Relaxed surfaces of Gd2BiO2 (I4/mmm)

Miller indices refer to the conventional cell with roughly a = 3.9 Å, c = 13.6 Å. A slab's termination, or an adsorbate's site, needn't be the most stable one. Unless it was free, the lattice is the bulk crystal's, which may come from another functional.

A (100) slab with O added as an adsorbate (10 Bi, 20 Gd and 21 O atoms, net moment 0.9 μB), relaxed in r2SCAN with the first 30 atoms held:
51
Lattice="7.8167 0 0 0 13.6427 0 0 0 23.1967" pbc="T T F"
O 1.953 3.618 6.378
O 5.862 3.618 6.378
O 1.953 10.025 6.378
O 5.862 10.025 6.378
Gd 3.907 4.566 6.557
Gd 7.815 4.566 6.557
Gd 3.907 9.077 6.557
Gd 7.815 9.077 6.557
Bi 3.907 0 6.985
Bi 7.816 0 6.985
Bi 1.953 6.821 8.166
Bi 5.862 6.821 8.166
Gd 1.953 2.352 8.334
Gd 5.861 2.352 8.334
Gd 1.953 11.291 8.334
Gd 5.861 11.291 8.334
O 3.907 3.51 8.398
O 7.816 3.51 8.398
O 3.907 10.133 8.398
O 7.816 10.133 8.398
Bi 0 0 10.348
Bi 3.908 0 10.348
O 1.954 3.496 10.348
O 5.863 3.496 10.348
Gd 0 4.635 10.348
Gd 3.908 4.635 10.348
Gd 0 9.008 10.348
Gd 3.908 9.008 10.348
O 1.954 10.146 10.348
O 5.863 10.146 10.348
Bi 5.694 6.821 12.246
O 0.028 3.66 12.339
Bi 2.121 6.821 12.257
O 0.029 9.982 12.34
O 3.881 3.567 12.35
O 3.88 10.075 12.351
Gd 1.906 2.51 12.452
Gd 5.904 2.589 12.462
Gd 1.906 11.132 12.454
Gd 5.904 11.054 12.462
Bi 4.349 0 13.72
Bi 7.454 -0.001 13.74
Gd 3.884 4.711 14.174
Gd 3.885 8.931 14.174
Gd 0.014 4.885 14.346
Gd 0.014 8.756 14.346
O 1.965 3.726 14.371
O 5.843 3.828 14.369
O 5.843 9.815 14.369
O 1.965 9.915 14.372
O 0.06 6.821 15.216

A (100) slab (10 Bi, 20 Gd and 20 O atoms, net moment 0.9 μB), relaxed in r2SCAN with the first 30 atoms held:
50
Lattice="7.8167 0 0 0 13.6427 0 0 0 23.1967" pbc="T T F"
O 1.953 3.618 6.378
O 5.862 3.618 6.378
O 1.953 10.025 6.378
O 5.862 10.025 6.378
Gd 3.907 4.566 6.557
Gd 7.815 4.566 6.557
Gd 3.907 9.077 6.557
Gd 7.815 9.077 6.557
Bi 3.907 0 6.985
Bi 7.816 0 6.985
Bi 1.953 6.821 8.166
Bi 5.862 6.821 8.166
Gd 1.953 2.352 8.334
Gd 5.861 2.352 8.334
Gd 1.953 11.291 8.334
Gd 5.861 11.291 8.334
O 3.907 3.51 8.398
O 7.816 3.51 8.398
O 3.907 10.133 8.398
O 7.816 10.133 8.398
Bi 0 0 10.348
Bi 3.908 0 10.348
O 1.954 3.496 10.348
O 5.863 3.496 10.348
Gd 0 4.635 10.348
Gd 3.908 4.635 10.348
Gd 0 9.008 10.348
Gd 3.908 9.008 10.348
O 1.954 10.146 10.348
O 5.863 10.146 10.348
O 0 3.505 12.295
O 3.909 3.505 12.294
O 0 10.137 12.295
O 3.908 10.137 12.295
Gd 1.954 2.35 12.353
Gd 5.862 2.351 12.354
Gd 1.954 11.291 12.354
Gd 5.862 11.291 12.353
Bi 1.958 6.821 12.534
Bi 5.859 6.821 12.534
Bi 3.913 0 13.692
Bi 7.812 -0.001 13.693
Gd 0 4.569 14.129
Gd 3.909 4.57 14.13
Gd 0 9.072 14.13
Gd 3.91 9.072 14.13
O 1.954 3.618 14.314
O 5.862 3.616 14.315
O 1.954 10.023 14.314
O 5.862 10.026 14.315
